Relaxed structures from a DFT study of these cases:
- the reaction Sn(acac)* + F* + Hacac(g) → Sn(acac)2* + HF(g) at a top Sn atom (originally bonded to 5 O and 1 F) on fluorinated rutile SnO2(110), with 9.3 F per nm²
- the reaction Sn(acac)2* + 2 F* → Sn vacancy + SnF2(acac)2(g) at a top Sn atom (originally bonded to 5 O and 1 F) on fluorinated rutile SnO2(110), with 9.3 F per nm²
- the reaction Sn* + 4 F* → Sn vacancy + SnF4(g) at a top Sn atom (originally bonded to 5 O and 1 F) on fluorinated rutile SnO2(110), with 9.3 F per nm²
- the reaction Sn* + 4 F* + 2 Hacac(g) → Sn vacancy + SnF2(acac)2(g) + 2 HF(g) at a top Sn atom (originally bonded to 5 O and 1 F) on fluorinated rutile SnO2(110), with 9.3 F per nm²
- the reaction Sn(acac)* + F* + Sn(acac)2(g) → Sn(acac)2* + SnF(acac)(g) at a top Sn atom (originally bonded to 5 O and 1 F) on fluorinated rutile SnO2(110), with 9.3 F per nm²
- the reaction Sn* + 4 F* + 2 Sn(acac)2(g) → Sn vacancy + SnF2(acac)2(g) + 2 SnF(acac)(g) at a top Sn atom (originally bonded to 5 O and 1 F) on fluorinated rutile SnO2(110), with 9.3 F per nm²
- a top Sn atom (originally bonded to 5 O and 1 F) carrying 1 acac (the surface has 1 F fewer) on fluorinated rutile SnO2(110), with 9.3 F per nm²
- a top Sn atom (originally bonded to 5 O and 1 F) carrying 2 acac (the surface has 2 F fewer) on fluorinated rutile SnO2(110), with 9.3 F per nm²

They can include metastable forms and reference structures, such as a clean host or a free molecule. Learned potentials proposed many of the starting structures, and made any amorphous part.

A slab (C10F22H14O88Sn48), relaxed in r2SCAN+rVV10 with the first 78 atoms held:
182
Lattice="11.7086 0 0 4.0184 10.9974 0 0 0 35" pbc="T T F"
F 2.622 1.834 6.001
F 5.241 3.667 6.001
F 7.865 5.499 6.001
F 10.487 7.33 6.001
F 13.108 9.16 6
F 4.019 10.996 6
F 7.162 0.92 6.77
F 9.783 2.751 6.77
F 12.404 4.586 6.769
F 3.317 6.419 6.77
F 5.939 8.251 6.77
F 8.559 10.085 6.769
Sn 11.705 0.003 7.896
Sn 2.618 1.837 7.897
Sn 5.239 3.67 7.898
Sn 7.86 5.502 7.898
Sn 10.481 7.336 7.897
Sn 13.102 9.168 7.897
O 9.626 0.187 8.003
O 4.697 1.655 8.011
O 12.247 2.02 8.004
O 7.318 3.487 8.01
O 3.159 3.853 8.006
O 9.939 5.321 8.011
O 5.781 5.686 8.006
O 12.56 7.154 8.012
O 8.402 7.519 8.005
O 3.473 8.987 8.01
O 11.023 9.352 8.005
O 6.094 10.82 8.011
Sn 5.851 0.004 8.1
Sn 8.472 1.837 8.101
Sn 11.093 3.67 8.098
Sn 13.714 5.503 8.1
Sn 4.627 7.336 8.1
Sn 7.248 9.169 8.099
O 7.161 0.921 9.353
O 9.782 2.755 9.352
O 12.402 4.587 9.352
O 3.316 6.42 9.352
O 5.937 8.254 9.352
O 8.558 10.087 9.352
O 11.704 0.006 9.982
O 2.617 1.838 9.983
O 5.239 3.671 9.983
O 7.86 5.503 9.983
O 10.481 7.336 9.983
O 13.102 9.17 9.983
Sn 1.308 0.92 11.277
Sn 3.929 2.753 11.277
Sn 6.55 4.586 11.278
Sn 9.171 6.419 11.278
Sn 11.792 8.252 11.277
Sn 14.413 10.085 11.277
O 9.217 0.772 11.363
Sn 7.162 0.921 11.416
O 5.106 1.071 11.364
O 11.839 2.604 11.364
Sn 9.783 2.753 11.415
O 7.727 2.903 11.363
O 2.751 4.437 11.364
Sn 12.404 4.586 11.414
O 10.348 4.736 11.364
O 5.373 6.27 11.362
Sn 3.317 6.42 11.415
O 12.969 6.569 11.362
O 7.994 8.103 11.363
Sn 5.938 8.252 11.415
O 3.882 8.402 11.363
O 10.614 9.936 11.362
Sn 8.559 10.085 11.415
O 6.503 10.235 11.362
O 11.706 0.004 12.594
O 2.618 1.837 12.595
O 5.239 3.671 12.595
O 7.86 5.504 12.595
O 10.482 7.336 12.595
O 13.102 9.169 12.594
O 7.157 0.928 13.441
O 9.763 2.745 13.47
O 12.396 4.587 13.456
O 3.313 6.423 13.458
O 5.931 8.259 13.454
O 8.578 10.107 13.464
Sn 11.702 0.006 14.627
Sn 2.618 1.839 14.624
Sn 5.242 3.672 14.628
Sn 7.857 5.505 14.631
Sn 10.481 7.339 14.628
Sn 13.096 9.177 14.63
O 9.661 0.15 14.688
O 4.665 1.697 14.706
O 12.27 1.986 14.7
O 7.293 3.535 14.705
O 3.179 3.822 14.7
O 9.912 5.356 14.711
O 5.803 5.663 14.689
O 12.538 7.187 14.711
O 8.423 7.486 14.694
O 3.451 9.02 14.714
Sn 7.258 9.179 14.735
O 11.045 9.311 14.683
O 6.065 10.855 14.705
Sn 5.888 0.032 14.818
Sn 8.439 1.816 14.81
Sn 11.079 3.663 14.762
Sn 13.708 5.501 14.771
Sn 4.628 7.34 14.773
O 7.186 0.903 16.096
O 9.783 2.731 16.085
O 12.395 4.569 16.066
O 3.32 6.416 16.068
O 5.963 8.266 16.067
O 8.544 10.087 16.061
O 11.685 0.034 16.717
O 2.617 1.822 16.705
O 5.23 3.708 16.694
O 7.854 5.508 16.718
O 10.454 7.377 16.703
O 13.088 9.197 16.704
Sn 3.931 2.769 17.916
Sn 11.785 8.268 17.948
Sn 14.404 10.091 17.945
Sn 1.299 0.939 17.954
O 5.131 1.142 18.033
O 2.747 4.403 18.046
Sn 6.554 4.567 17.959
O 10.31 4.773 18.024
Sn 9.168 6.432 17.952
O 12.937 6.601 18.021
O 3.873 8.442 18.028
O 11.837 2.571 18.11
Sn 9.741 2.759 18.133
O 7.662 2.874 18.137
Sn 12.382 4.597 18.144
O 5.404 6.244 18.053
Sn 3.312 6.42 18.138
Sn 5.937 8.248 18.132
O 10.624 9.933 18.071
Sn 8.563 10.128 18.095
O 6.493 10.284 18.137
O 8.034 8.115 18.154
O 9.208 0.731 18.274
Sn 7.129 0.872 18.744
F 2.635 1.839 19.295
F 5.121 3.804 19.273
F 7.857 5.515 19.299
F 10.509 7.3 19.276
F 13.222 9.013 19.261
F 4.044 10.978 19.307
F 9.726 2.934 20.046
F 3.311 6.423 20.048
F 5.906 8.239 20.049
O 8.924 10.576 20.045
F 12.382 4.636 20.057
O 6.552 2.012 20.394
O 11.597 10.62 20.404
H 10.111 0.61 20.932
C 8.518 10.848 21.231
H 6.518 10.157 21.254
C 5.941 1.907 21.516
C 12.342 10.566 21.458
C 9.345 0.625 21.712
H 8.892 1.614 21.655
O 10.194 8.554 21.655
H 7.706 8.968 21.728
C 7.441 10.021 21.824
C 5.044 0.923 21.943
H 5.684 3.94 22.036
C 11.24 8.48 22.3
C 6.214 3.066 22.428
H 7.278 3.306 22.408
H 12.106 6.542 22.38
C 12.232 9.518 22.358
H 9.826 0.492 22.678
H 4.663 1.055 22.945
H 7.263 10.275 22.866
C 11.548 7.2 23.053
H 12.996 9.443 23.12
H 10.62 6.7 23.323
H 5.882 2.884 23.447
H 12.162 7.381 23.934

A slab (C10F22H14O88Sn48, net moment 0.7 μB), relaxed in r2SCAN+rVV10 with the first 78 atoms held:
182
Lattice="11.7086 0 0 4.0184 10.9974 0 0 0 35" pbc="T T F"
F 2.622 1.834 6.001
F 5.241 3.667 6.001
F 7.865 5.499 6.001
F 10.487 7.33 6.001
F 13.108 9.16 6
F 4.019 10.996 6
F 7.162 0.92 6.77
F 9.783 2.751 6.77
F 12.404 4.586 6.769
F 3.317 6.419 6.77
F 5.939 8.251 6.77
F 8.559 10.085 6.769
Sn 11.705 0.003 7.896
Sn 2.618 1.837 7.897
Sn 5.239 3.67 7.898
Sn 7.86 5.502 7.898
Sn 10.481 7.336 7.897
Sn 13.102 9.168 7.897
O 9.626 0.187 8.003
O 4.697 1.655 8.011
O 12.247 2.02 8.004
O 7.318 3.487 8.01
O 3.159 3.853 8.006
O 9.939 5.321 8.011
O 5.781 5.686 8.006
O 12.56 7.154 8.012
O 8.402 7.519 8.005
O 3.473 8.987 8.01
O 11.023 9.352 8.005
O 6.094 10.82 8.011
Sn 5.851 0.004 8.1
Sn 8.472 1.837 8.101
Sn 11.093 3.67 8.098
Sn 13.714 5.503 8.1
Sn 4.627 7.336 8.1
Sn 7.248 9.169 8.099
O 7.161 0.921 9.353
O 9.782 2.755 9.352
O 12.402 4.587 9.352
O 3.316 6.42 9.352
O 5.937 8.254 9.352
O 8.558 10.087 9.352
O 11.704 0.006 9.982
O 2.617 1.838 9.983
O 5.239 3.671 9.983
O 7.86 5.503 9.983
O 10.481 7.336 9.983
O 13.102 9.17 9.983
Sn 1.308 0.92 11.277
Sn 3.929 2.753 11.277
Sn 6.55 4.586 11.278
Sn 9.171 6.419 11.278
Sn 11.792 8.252 11.277
Sn 14.413 10.085 11.277
O 9.217 0.772 11.363
Sn 7.162 0.921 11.416
O 5.106 1.071 11.364
O 11.839 2.604 11.364
Sn 9.783 2.753 11.415
O 7.727 2.903 11.363
O 2.751 4.437 11.364
Sn 12.404 4.586 11.414
O 10.348 4.736 11.364
O 5.373 6.27 11.362
Sn 3.317 6.42 11.415
O 12.969 6.569 11.362
O 7.994 8.103 11.363
Sn 5.938 8.252 11.415
O 3.882 8.402 11.363
O 10.614 9.936 11.362
Sn 8.559 10.085 11.415
O 6.503 10.235 11.362
O 11.706 0.004 12.594
O 2.618 1.837 12.595
O 5.239 3.671 12.595
O 7.86 5.504 12.595
O 10.482 7.336 12.595
O 13.102 9.169 12.594
O 7.165 0.92 13.462
O 9.788 2.754 13.467
O 12.405 4.586 13.467
O 3.318 6.419 13.467
O 5.936 8.248 13.467
O 8.559 10.081 13.462
Sn 11.707 0.004 14.629
Sn 2.619 1.836 14.629
Sn 5.24 3.669 14.629
Sn 7.86 5.502 14.629
Sn 10.481 7.333 14.624
Sn 13.106 9.168 14.624
O 9.652 0.155 14.718
O 4.675 1.686 14.714
O 12.272 1.985 14.723
O 7.296 3.52 14.715
O 3.185 3.817 14.725
O 9.914 5.351 14.715
O 5.805 5.651 14.724
O 12.538 7.187 14.72
O 8.424 7.484 14.719
O 3.453 9.02 14.714
O 11.048 9.317 14.719
O 6.071 10.851 14.715
Sn 5.852 0.003 14.762
Sn 8.476 1.839 14.767
Sn 11.095 3.67 14.779
Sn 13.715 5.502 14.776
Sn 4.627 7.335 14.78
Sn 7.245 9.166 14.767
O 7.158 0.932 16.079
O 9.778 2.752 16.101
O 12.405 4.584 16.095
O 3.319 6.417 16.095
O 5.941 8.257 16.101
O 8.55 10.093 16.08
O 0.005 0.001 16.724
O 2.625 1.824 16.722
O 5.248 3.658 16.722
O 7.86 5.494 16.722
O 10.476 7.323 16.707
O 13.118 9.171 16.708
Sn 11.8 8.244 17.921
Sn 1.312 0.919 17.963
Sn 3.927 2.755 17.957
Sn 6.549 4.582 17.962
Sn 9.172 6.413 17.955
O 10.643 9.898 18.024
Sn 14.419 10.082 17.96
O 9.23 0.731 18.123
Sn 7.164 0.905 18.133
O 5.087 1.097 18.125
O 11.867 2.571 18.115
O 2.775 4.402 18.109
O 10.326 4.765 18.111
O 5.395 6.232 18.112
O 12.949 6.598 18.09
O 8.028 8.078 18.118
O 3.863 8.431 18.113
Sn 8.574 10.077 18.135
Sn 9.788 2.75 18.17
O 7.695 2.916 18.156
Sn 12.406 4.585 18.165
Sn 3.317 6.417 18.165
Sn 5.94 8.246 18.171
O 6.503 10.269 18.16
F 0.002 -0.001 19.322
F 2.632 1.825 19.326
F 5.245 3.653 19.325
F 7.863 5.498 19.319
F 10.489 7.351 19.297
F 13.09 9.161 19.302
O 7.122 0.712 20.14
F 9.786 2.766 20.092
F 12.4 4.637 20.089
F 3.274 6.428 20.088
F 5.937 8.243 20.092
O 8.777 10.042 20.141
C 6.514 1.245 21.146
C 8.48 10.793 21.15
H 7.687 3.016 21.202
H 10.59 5.441 21.228
H 6.414 10.304 21.215
H 14.663 8.212 21.393
H 12.637 6.758 21.549
C 5.255 0.851 21.6
C 7.283 2.274 21.894
C 12.059 7.597 21.931
C 7.256 10.412 21.901
H 9.041 5.973 21.978
C 10.126 5.976 22.058
C 10.624 7.394 22.165
C 14.266 8.778 22.237
C 12.764 8.862 22.183
H 8.152 1.776 22.332
H 7.428 9.414 22.316
H 14.691 9.779 22.275
O 12.168 9.916 22.348
O 9.875 8.317 22.448
H 4.897 1.361 22.483
H 3.003 0.113 22.7
H 6.695 2.748 22.676
H 10.413 5.437 22.967
H 14.559 8.228 23.137

A slab (C10F22H14O88Sn48), relaxed in r2SCAN+rVV10 with the first 78 atoms held:
182
Lattice="11.7086 0 0 4.0184 10.9974 0 0 0 35" pbc="T T F"
F 2.622 1.834 6.001
F 5.241 3.667 6.001
F 7.865 5.499 6.001
F 10.487 7.33 6.001
F 13.108 9.16 6
F 4.019 10.996 6
F 7.162 0.92 6.77
F 9.783 2.751 6.77
F 12.404 4.586 6.769
F 3.317 6.419 6.77
F 5.939 8.251 6.77
F 8.559 10.085 6.769
Sn 11.705 0.003 7.896
Sn 2.618 1.837 7.897
Sn 5.239 3.67 7.898
Sn 7.86 5.502 7.898
Sn 10.481 7.336 7.897
Sn 13.102 9.168 7.897
O 9.626 0.187 8.003
O 4.697 1.655 8.011
O 12.247 2.02 8.004
O 7.318 3.487 8.01
O 3.159 3.853 8.006
O 9.939 5.321 8.011
O 5.781 5.686 8.006
O 12.56 7.154 8.012
O 8.402 7.519 8.005
O 3.473 8.987 8.01
O 11.023 9.352 8.005
O 6.094 10.82 8.011
Sn 5.851 0.004 8.1
Sn 8.472 1.837 8.101
Sn 11.093 3.67 8.098
Sn 13.714 5.503 8.1
Sn 4.627 7.336 8.1
Sn 7.248 9.169 8.099
O 7.161 0.921 9.353
O 9.782 2.755 9.352
O 12.402 4.587 9.352
O 3.316 6.42 9.352
O 5.937 8.254 9.352
O 8.558 10.087 9.352
O 11.704 0.006 9.982
O 2.617 1.838 9.983
O 5.239 3.671 9.983
O 7.86 5.503 9.983
O 10.481 7.336 9.983
O 13.102 9.17 9.983
Sn 1.308 0.92 11.277
Sn 3.929 2.753 11.277
Sn 6.55 4.586 11.278
Sn 9.171 6.419 11.278
Sn 11.792 8.252 11.277
Sn 14.413 10.085 11.277
O 9.217 0.772 11.363
Sn 7.162 0.921 11.416
O 5.106 1.071 11.364
O 11.839 2.604 11.364
Sn 9.783 2.753 11.415
O 7.727 2.903 11.363
O 2.751 4.437 11.364
Sn 12.404 4.586 11.414
O 10.348 4.736 11.364
O 5.373 6.27 11.362
Sn 3.317 6.42 11.415
O 12.969 6.569 11.362
O 7.994 8.103 11.363
Sn 5.938 8.252 11.415
O 3.882 8.402 11.363
O 10.614 9.936 11.362
Sn 8.559 10.085 11.415
O 6.503 10.235 11.362
O 11.706 0.004 12.594
O 2.618 1.837 12.595
O 5.239 3.671 12.595
O 7.86 5.504 12.595
O 10.482 7.336 12.595
O 13.102 9.169 12.594
O 12.402 4.59 13.447
O 5.93 8.249 13.448
O 7.161 0.92 13.457
O 9.774 2.745 13.451
O 3.319 6.424 13.455
O 8.575 10.099 13.452
Sn 11.699 0.005 14.606
Sn 7.859 5.506 14.617
Sn 10.481 7.332 14.626
Sn 13.096 9.175 14.626
O 9.651 0.152 14.671
O 4.683 1.682 14.671
Sn 2.641 1.841 14.665
O 12.289 1.984 14.722
O 7.281 3.531 14.713
Sn 5.224 3.661 14.672
Sn 11.096 3.665 14.748
O 3.175 3.824 14.664
O 9.916 5.352 14.68
O 5.797 5.65 14.719
O 12.538 7.189 14.69
O 8.426 7.489 14.667
O 3.447 9.015 14.682
Sn 7.254 9.178 14.728
O 11.043 9.308 14.681
O 6.067 10.862 14.708
Sn 5.874 0.012 14.812
Sn 8.449 1.83 14.796
Sn 13.713 5.505 14.762
Sn 4.625 7.337 14.779
O 9.8 2.745 16.026
O 5.948 8.287 16.045
O 8.53 10.082 16.045
O 7.196 0.881 16.105
O 12.403 4.595 16.053
O 3.306 6.416 16.069
O 7.863 5.572 16.672
O 10.478 7.329 16.694
O 13.094 9.174 16.693
O 15.683 10.973 16.66
O 2.697 1.859 16.766
O 5.147 3.64 16.761
Sn 1.256 0.942 17.823
O 7.727 2.947 17.798
Sn 6.544 4.595 17.847
O 11.781 2.595 17.931
Sn 9.164 6.443 17.944
Sn 11.787 8.253 17.932
O 10.596 9.886 17.931
Sn 14.398 10.078 17.942
O 5.147 1.085 17.979
O 5.411 6.299 17.974
O 3.865 8.441 18.028
O 9.233 0.743 18.12
Sn 9.749 2.792 18.085
O 2.763 4.397 18.136
Sn 12.398 4.573 18.131
O 10.316 4.802 18.056
Sn 3.33 6.409 18.146
O 12.94 6.585 18.055
O 8.021 8.107 18.114
Sn 5.928 8.282 18.113
Sn 8.556 10.115 18.103
O 6.486 10.299 18.085
Sn 3.938 2.729 18.256
Sn 7.178 0.922 18.361
F 11.694 0.01 19.236
F 2.153 1.921 19.283
F 5.243 4.058 19.29
F 7.85 5.499 19.25
F 10.478 7.361 19.302
F 13.227 8.993 19.258
O 6.966 2.25 20.008
F 9.728 2.794 20.009
F 5.926 8.303 20.038
F 12.36 4.53 20.05
F 3.352 6.454 20.06
O 8.694 10.165 20.133
O 11.54 10.663 20.071
O 4.316 1.935 20.216
C 3.678 1.736 21.299
C 7.157 2.205 21.269
C 8.154 10.27 21.302
C 11.676 10.831 21.331
H 2.081 3.129 21.395
H 6.163 4.057 21.611
H 7.349 8.349 21.62
H 7.919 4.116 21.68
H 11.504 8.745 21.722
C 3.662 0.453 21.875
H 3.621 3.772 21.912
H 13.124 9.387 21.902
C 7.477 1.05 21.974
C 2.988 2.883 21.957
C 7.046 3.522 21.962
H 9.06 8.489 22.006
C 8.097 8.998 22.082
C 12.069 9.603 22.091
H 3.239 0.364 22.866
H 7.618 1.108 23.043
H 2.711 2.665 22.987
H 7.022 3.415 23.045
H 7.842 9.161 23.127
H 11.919 9.72 23.162

A slab (C10F22H14O88Sn48), relaxed in r2SCAN+rVV10 with the first 78 atoms held:
182
Lattice="11.7086 0 0 4.0184 10.9974 0 0 0 35" pbc="T T F"
F 2.622 1.834 6.001
F 5.241 3.667 6.001
F 7.865 5.499 6.001
F 10.487 7.33 6.001
F 13.108 9.16 6
F 4.019 10.996 6
F 7.162 0.92 6.77
F 9.783 2.751 6.77
F 12.404 4.586 6.769
F 3.317 6.419 6.77
F 5.939 8.251 6.77
F 8.559 10.085 6.769
Sn 11.705 0.003 7.896
Sn 2.618 1.837 7.897
Sn 5.239 3.67 7.898
Sn 7.86 5.502 7.898
Sn 10.481 7.336 7.897
Sn 13.102 9.168 7.897
O 9.626 0.187 8.003
O 4.697 1.655 8.011
O 12.247 2.02 8.004
O 7.318 3.487 8.01
O 3.159 3.853 8.006
O 9.939 5.321 8.011
O 5.781 5.686 8.006
O 12.56 7.154 8.012
O 8.402 7.519 8.005
O 3.473 8.987 8.01
O 11.023 9.352 8.005
O 6.094 10.82 8.011
Sn 5.851 0.004 8.1
Sn 8.472 1.837 8.101
Sn 11.093 3.67 8.098
Sn 13.714 5.503 8.1
Sn 4.627 7.336 8.1
Sn 7.248 9.169 8.099
O 7.161 0.921 9.353
O 9.782 2.755 9.352
O 12.402 4.587 9.352
O 3.316 6.42 9.352
O 5.937 8.254 9.352
O 8.558 10.087 9.352
O 11.704 0.006 9.982
O 2.617 1.838 9.983
O 5.239 3.671 9.983
O 7.86 5.503 9.983
O 10.481 7.336 9.983
O 13.102 9.17 9.983
Sn 1.308 0.92 11.277
Sn 3.929 2.753 11.277
Sn 6.55 4.586 11.278
Sn 9.171 6.419 11.278
Sn 11.792 8.252 11.277
Sn 14.413 10.085 11.277
O 9.217 0.772 11.363
Sn 7.162 0.921 11.416
O 5.106 1.071 11.364
O 11.839 2.604 11.364
Sn 9.783 2.753 11.415
O 7.727 2.903 11.363
O 2.751 4.437 11.364
Sn 12.404 4.586 11.414
O 10.348 4.736 11.364
O 5.373 6.27 11.362
Sn 3.317 6.42 11.415
O 12.969 6.569 11.362
O 7.994 8.103 11.363
Sn 5.938 8.252 11.415
O 3.882 8.402 11.363
O 10.614 9.936 11.362
Sn 8.559 10.085 11.415
O 6.503 10.235 11.362
O 11.706 0.004 12.594
O 2.618 1.837 12.595
O 5.239 3.671 12.595
O 7.86 5.504 12.595
O 10.482 7.336 12.595
O 13.102 9.169 12.594
O 12.41 4.59 13.449
O 5.937 8.249 13.443
O 7.167 0.921 13.456
O 9.76 2.737 13.458
O 3.315 6.415 13.452
O 8.58 10.097 13.451
Sn 5.245 3.666 14.608
Sn 7.861 5.503 14.626
Sn 10.48 7.336 14.625
Sn 13.102 9.166 14.607
Sn 0.016 0.016 14.676
O 9.667 0.15 14.737
O 4.652 1.691 14.721
Sn 2.599 1.825 14.676
O 12.264 1.993 14.655
O 7.302 3.527 14.68
Sn 11.083 3.667 14.729
O 3.177 3.81 14.734
O 9.914 5.356 14.678
O 5.807 5.656 14.675
O 12.533 7.177 14.674
O 8.428 7.482 14.678
O 3.459 9.032 14.718
Sn 7.258 9.172 14.731
O 11.046 9.312 14.68
O 6.078 10.844 14.656
Sn 5.87 0.021 14.8
Sn 8.454 1.821 14.82
Sn 13.709 5.498 14.779
Sn 4.632 7.34 14.76
O 3.311 6.445 16.04
O 5.972 8.25 16.042
O 8.561 10.056 16.04
O 7.137 0.939 16.1
O 9.802 2.777 16.061
O 12.364 4.571 16.059
O 5.281 3.7 16.646
O 13.074 9.126 16.645
O 7.878 5.509 16.702
O 10.471 7.315 16.7
O 0.09 0.068 16.782
O 2.521 1.781 16.779
Sn 3.928 2.789 17.797
Sn 14.389 10.086 17.801
O 9.154 0.744 17.899
O 2.76 4.465 17.915
Sn 6.554 4.599 17.935
Sn 11.782 8.249 17.93
O 5.097 1.105 17.962
O 7.702 2.94 18.044
O 5.407 6.257 18.005
Sn 9.179 6.407 17.958
O 12.923 6.594 18.012
O 3.882 8.438 17.981
O 10.638 9.913 18.005
Sn 9.777 2.71 18.11
Sn 12.418 4.579 18.132
O 10.309 4.731 18.146
Sn 3.31 6.446 18.115
O 8.051 8.078 18.118
Sn 5.945 8.251 18.112
Sn 8.575 10.099 18.087
O 6.533 10.237 18.079
O 11.841 2.566 18.242
Sn 1.327 0.897 18.338
Sn 7.14 0.933 18.411
F 5.118 3.855 19.187
F 13.209 9.006 19.188
F 2.849 2.196 19.321
F 7.856 5.51 19.305
F 10.487 7.333 19.302
F 15.271 10.955 19.32
F 12.448 4.683 20.047
F 3.316 6.43 20.026
F 5.942 8.195 20.029
O 9.348 2.422 20.077
O 8.988 10.31 20.06
F 1.559 0.545 20.246
O 6.425 1.94 20.167
O 11.853 10.888 20.156
C 9.87 1.943 21.165
H 11.944 2.321 21.198
C 8.55 10.719 21.209
C 5.818 1.906 21.277
C 12.441 10.881 21.276
H 6.617 9.916 21.422
H 10.968 3.713 21.621
C 11.048 2.635 21.747
C 9.333 0.829 21.79
C 4.981 0.896 21.795
H 5.289 3.898 21.76
H 7.897 8.801 21.838
H 12.902 8.878 21.786
H 11.186 9.272 21.894
C 7.586 9.843 21.923
H 7.005 3.541 21.953
C 6.002 3.144 22.108
C 12.188 9.647 22.096
H 9.762 0.576 22.75
H 4.582 1.1 22.779
H 11.191 2.37 22.792
H 7.473 10.129 22.966
H 5.82 2.965 23.166
H 12.323 9.826 23.161
